Relaxed surfaces of Y5Si3C (P63/mcm)

Miller indices refer to the conventional cell with roughly a = 8.4 Å, c = 6.5 Å. A slab's termination, or an adsorbate's site, needn't be the most stable one. Unless it was free, the lattice is the bulk crystal's, which may come from another functional.

A (0001) slab (8 C, 24 Si and 40 Y atoms), relaxed in r2SCAN with the first 30 atoms held:
72
Lattice="8.4479 0 0 0 14.6323 0 0 0 28.2526" pbc="T T F"
Si 3.474 0 12.507
Y 6.575 0 12.507
Y 0.937 1.622 12.507
Si 6.711 3.008 12.507
Si 2.487 4.308 12.507
Y 5.161 5.694 12.507
Y 2.351 7.316 12.507
Si 7.698 7.316 12.507
Y 5.161 8.938 12.507
Si 2.487 10.325 12.507
Si 6.711 11.624 12.507
Y 0.937 13.01 12.507
C 0 0 14.126
Y 4.224 2.439 14.126
Y 0 4.877 14.126
C 4.224 7.316 14.126
Y 0 9.755 14.126
Y 4.224 12.194 14.126
Y 1.873 0 15.745
Si 4.974 0 15.745
Y 7.511 1.622 15.745
Si 1.737 3.008 15.745
Si 5.961 4.308 15.745
Y 3.287 5.694 15.745
Si 0.75 7.316 15.745
Y 6.097 7.316 15.745
Y 3.287 8.938 15.745
Si 5.961 10.325 15.745
Si 1.737 11.624 15.745
Y 7.511 13.01 15.745
Y 4.275 12.159 7.613
Y 0.13 9.718 7.665
Y 7.18 2.134 8.744
Si 6 10.296 8.933
Si 1.744 11.707 8.974
Si 5.093 14.503 9
Si 0.861 7.476 9.207
Y 2.131 0.007 9.444
Y 7.464 12.901 9.402
Si 1.527 2.761 9.456
Si 5.801 4.512 9.547
Y 3.175 5.582 9.571
Y 6.257 7.312 9.579
Y 3.225 9.123 9.595
C 8.137 0.734 10.172
Y 4.182 2.386 10.727
Y 8.434 4.896 10.741
C 4.216 7.39 10.792
Y 8.433 9.827 10.895
Y 4.264 12.256 10.875
C 0.157 14.413 10.945
C 4.067 7.097 17.307
Y 4.239 2.511 17.358
Y 8.408 4.939 17.378
C 0.008 0.073 17.461
Y 0.042 9.702 17.526
Y 4.238 12.212 17.511
C 4.535 8.05 18.081
Y 0.999 1.806 18.658
Si 6.871 11.828 18.706
Y 1.049 12.898 18.681
Y 6.415 14.628 18.673
Y 2.093 7.323 18.809
Si 2.697 10.077 18.797
Y 5.208 5.585 18.851
Si 3.363 0.16 19.046
Si 6.672 2.98 19.32
Si 2.48 4.391 19.279
Si 7.579 7.187 19.252
Y 5.492 9.45 19.509
Y 4.094 2.401 20.588
Y 8.397 4.842 20.64

A (0001) slab (4 C, 12 Si and 20 Y atoms), relaxed in r2SCAN with the first 18 atoms held:
36
Lattice="8.4479 0 0 -4.224 7.3161 0 0 0 26.6335" pbc="T T F"
Y 1.873 0 10.888
Si 4.974 0 10.888
Y -0.937 1.622 10.888
Si 1.737 3.008 10.888
Si -2.487 4.308 10.888
Y 3.287 5.694 10.888
C 0 0 12.507
Y 4.224 2.439 12.507
Y 0 4.877 12.507
Si 3.474 0 14.126
Y 6.575 0 14.126
Y 0.937 1.622 14.126
Si -1.737 3.008 14.126
Si 2.487 4.308 14.126
Y -3.287 5.694 14.126
C 0 0 15.745
Y 4.224 2.439 15.745
Y 0 4.877 15.745
Y 6.391 0 8
Y 1.029 1.782 8
Y -3.195 5.535 8
Si 3.335 0 8.08
Si -1.667 2.888 8.08
Si 2.557 4.428 8.08
C 0 0 9.222
Y 4.224 2.439 9.189
Y 0 4.877 9.189
C 0 0 17.112
Y 2.19 0 17.205
Y -1.095 1.896 17.205
Y 3.129 5.42 17.205
Si 5.056 0 17.704
Si 1.696 2.937 17.704
Si -2.528 4.379 17.704
Y 4.224 2.439 19.056
Y 0 4.877 19.056

A (10-11) slab (12 C, 36 Si and 60 Y atoms), relaxed in r2SCAN with the first 42 atoms held:
108
Lattice="10.6447 0 0 3.9402 15.5087 0 0 0 29.8479" pbc="T T F"
Y 9.504 7.69 12.362
Y 6.152 15.444 12.362
C 3.94 1.703 12.499
C 11.233 9.458 12.499
Y 5.669 3.471 12.636
Y 12.961 11.225 12.636
Si 10.843 1.978 13.281
Y 5.91 7.157 13.308
Si 7.491 9.732 13.281
Y 13.203 14.911 13.308
Y 5.669 0.41 13.712
Si 3.547 5.318 13.712
Y 2.316 8.164 13.712
Si 10.839 13.072 13.712
Y 11.233 4.856 14.116
Si 8.274 5.469 14.142
Y 7.88 12.61 14.116
Si 4.922 13.223 14.142
Y 3.439 2.507 14.787
Y 10.731 10.261 14.787
C 5.91 2.555 14.924
C 13.203 10.309 14.924
Y 8.382 2.603 15.061
Y 5.03 10.358 15.061
Y 0.588 0.254 15.732
Si 10.839 7.395 15.706
Y 7.88 8.009 15.732
Si 7.487 15.15 15.706
Y 6.152 4.7 16.136
Si 4.922 7.547 16.136
Y 13.444 12.455 16.136
Si 12.214 15.301 16.136
Y 2.558 5.708 16.54
Y 9.851 13.462 16.54
Si 0.978 3.132 16.567
Si 8.27 10.887 16.567
Y 6.152 1.639 17.212
Y 2.8 9.393 17.212
C 7.88 3.407 17.349
C 4.528 11.161 17.349
Y 9.609 5.174 17.486
Y 6.257 12.929 17.486
Y 1.979 2.505 7.892
Y 9.365 9.803 8.027
Y 2.136 5.883 8.365
Y 9.269 13.278 8.545
C 1.428 0.567 8.702
Si 6.953 11.28 8.775
Si 7.189 0.567 9.018
Y 7.001 3.433 9.126
Si 4.129 3.835 9.102
Y 9.284 6.496 9.119
Si 3.809 8.261 9.089
Y 3.728 11.105 9.075
Si 11.378 11.515 9.147
Si 10.564 3.927 9.261
Y 5.965 13.986 9.269
C 1.996 0.929 9.926
C 9.265 8.643 9.943
Y 10.06 0.904 9.963
Y 6.773 8.657 10.104
Y 4.509 1.008 10.296
Y 11.801 8.738 10.286
Si 7.072 5.83 10.876
Y 4.091 6.083 10.86
Si 3.675 13.518 10.885
Y 11.341 13.886 10.858
Si 11.415 5.699 10.979
Si 7.474 1.382 11.346
Si 8.268 13.674 11.264
Y 2.19 3.078 11.356
Si 4.132 9.132 11.376
Y 9.471 10.829 11.357
Y 5.873 11.66 11.707
Y 9.109 3.894 11.788
Y 2.595 1.204 18.141
Y 10.004 8.971 18.06
Y 9.643 2.036 18.491
Si 4.337 3.732 18.472
Y 6.279 9.787 18.492
Si 11.639 11.482 18.502
Si 4.14 14.7 18.584
Si 7.698 7.165 18.869
Y 4.377 6.781 18.988
Si 12.042 7.035 18.972
Y 11.713 14.487 18.99
Si 8.734 14.856 18.963
Y 7.312 4.126 19.562
Y 3.959 11.856 19.552
Y 1.695 4.207 19.743
C 9.848 4.221 19.904
C 6.473 11.936 19.921
Y 9.053 11.96 19.885
Si 8.549 8.937 20.586
Y 6.443 14.387 20.579
Si 7.735 1.349 20.701
Y 9.829 6.368 20.729
Si 4.339 9.029 20.746
Y 12.112 9.431 20.721
Y 4.741 1.759 20.773
Si 4.659 4.604 20.759
Si 11.924 12.297 20.83
Si 1.516 1.585 21.073
C 7.041 12.298 21.146
Y 13.784 15.095 21.303
Y 6.332 6.981 21.483
Y 9.748 3.061 21.821
Y 6.489 10.36 21.956

A (10-12) slab (8 C, 24 Si and 40 Y atoms), relaxed in r2SCAN with the first 30 atoms held:
72
Lattice="8.4479 0 0 0 16.0014 0 0 0 27.1443" pbc="T T F"
Y 0.937 3.449 11.435
Y 3.287 11.45 11.435
Y 0 7.081 11.598
Y 4.224 15.082 11.598
Si 3.474 1.966 12.092
Y 6.575 1.966 12.092
Si 0.75 9.967 12.092
Y 6.097 9.967 12.092
Y 4.224 4.851 12.585
Y 0 12.852 12.585
Y 0.937 0.482 12.748
Y 3.287 8.483 12.748
Si 5.961 7.216 13.309
Si 6.711 15.216 13.309
C 0 2.621 13.572
C 4.224 10.622 13.572
Si 1.737 6.028 13.835
Si 2.487 14.028 13.835
Y 7.511 4.76 14.396
Y 5.161 12.761 14.396
Y 4.224 0.391 14.559
Y 0 8.392 14.559
Y 1.873 3.276 15.053
Si 4.974 3.276 15.053
Y 2.351 11.277 15.053
Si 7.698 11.277 15.053
Y 4.224 6.162 15.546
Y 0 14.163 15.546
Y 7.511 1.793 15.709
Y 5.161 9.794 15.709
Si 2.653 11.235 8.113
Y 7.404 2.511 8.496
Si 1.656 3.787 8.517
Y 8.231 5.898 8.51
Y 3.921 13.681 8.562
Y 5.185 10.232 8.732
Si 5.09 0.574 9.072
Si 7.544 8.618 9.214
C 0.009 0.831 9.283
Y 2.203 0.834 9.351
Y 2.156 8.757 9.408
Y 4.292 3.413 9.521
Y 0.16 11.509 9.461
Si 2.435 5.76 9.881
Y 7.395 15.044 10.099
Y 5.193 7.125 10.172
Si 1.709 14.014 10.411
Si 5.936 12.517 10.454
C 8.426 1.308 10.592
C 4.184 9.181 10.597
Si 6.7 4.639 10.669
C 8.408 4.062 16.547
Si 2.476 8.604 16.475
C 4.202 11.935 16.552
Si 1.712 0.726 16.691
Si 5.933 15.231 16.733
Y 0.969 6.118 16.973
Y 3.172 14.201 17.045
Si 6.659 7.483 17.263
Y 0.068 9.83 17.623
Y 4.384 1.734 17.684
Y 6.38 4.486 17.736
Y 6.427 12.409 17.793
Si 3.32 4.625 17.93
C 4.233 12.412 17.861
Si 0.866 12.669 18.073
Y 0.961 3.011 18.412
Y 4.007 7.345 18.634
Si 5.88 9.456 18.627
Y 3.18 10.732 18.648
Y 8.145 15.564 18.583
Si 6.877 2.008 19.031

A (20-21) slab (8 C, 24 Si and 40 Y atoms), relaxed in r2SCAN with the first 27 atoms held:
72
Lattice="8.4479 0 0 4.224 14.876 0 0 0 27.8097" pbc="T T F"
Si 4.974 7.049 11.631
Y 10.321 7.049 11.631
Y 9.385 10.666 11.811
Y 4.224 12.477 11.897
Si 10.185 14.167 12.197
C 8.448 8.458 12.428
Si 6.711 2.75 12.658
Y 4.224 4.44 12.958
Y 7.511 6.251 13.044
Si 3.474 9.868 13.224
Y 6.575 9.868 13.224
Y 7.511 13.486 13.404
Y 8.448 0.421 13.489
Si 2.487 2.111 13.79
C 8.448 11.278 14.02
Si 1.737 5.569 14.251
Y 4.224 7.259 14.551
Y 9.385 9.07 14.636
Si 4.974 12.688 14.816
Y 10.321 12.688 14.816
Y 5.161 1.429 14.996
Y 8.448 3.24 15.082
Si 5.961 4.93 15.382
C 8.448 14.097 15.613
Si 6.711 8.389 15.843
Y 4.224 10.079 16.144
Y 7.511 11.89 16.229
Y 9.017 10.332 8.191
Si 6.199 9.637 8.265
Y 4.989 12.382 8.316
Y 1.941 1.612 8.576
Y 9.407 5.054 8.747
Si 4.796 1.727 8.844
Si 10.38 7.963 8.82
Y 4.378 6.582 8.9
C 8.54 2.856 9.246
C 5.516 14.33 9.324
Si 10.827 12.126 9.475
Y 8.117 13.684 9.718
Si 3.649 3.822 9.761
Y 7.471 0.674 9.873
Y 6.588 4.071 10.103
Y 3.983 9.593 10.189
Y 7.514 7.855 10.282
Si 6.704 11.013 10.295
C 8.498 5.634 10.763
Si 1.661 0.091 11.096
Y 0.959 3.37 11.502
Y 4.252 1.502 11.581
Y 2.336 0.575 16.326
Si 7.652 0.644 16.407
Y 3.27 4.245 16.511
Y 8.503 6.203 16.453
Si 2.575 7.782 17.165
C 4.157 2.024 17.259
Si 10.093 11.435 17.708
Y 9.356 14.673 17.768
Y 6.095 3.532 17.921
Y 4.397 12.93 17.856
Y 5.259 6.819 18.092
Si 9.061 3.831 18.223
Y 8.404 8.844 18.361
Si 5.874 10.381 18.647
C 4.112 4.787 18.802
Y 8.307 1.08 19.125
Si 7.832 5.849 19.157
Si 6.508 14.514 19.16
Y 3.27 2.554 19.279
Y 2.243 5.971 19.438
Y 3.232 10.053 19.627
Si 10.65 12.783 19.735
Y 7.843 12.126 19.875
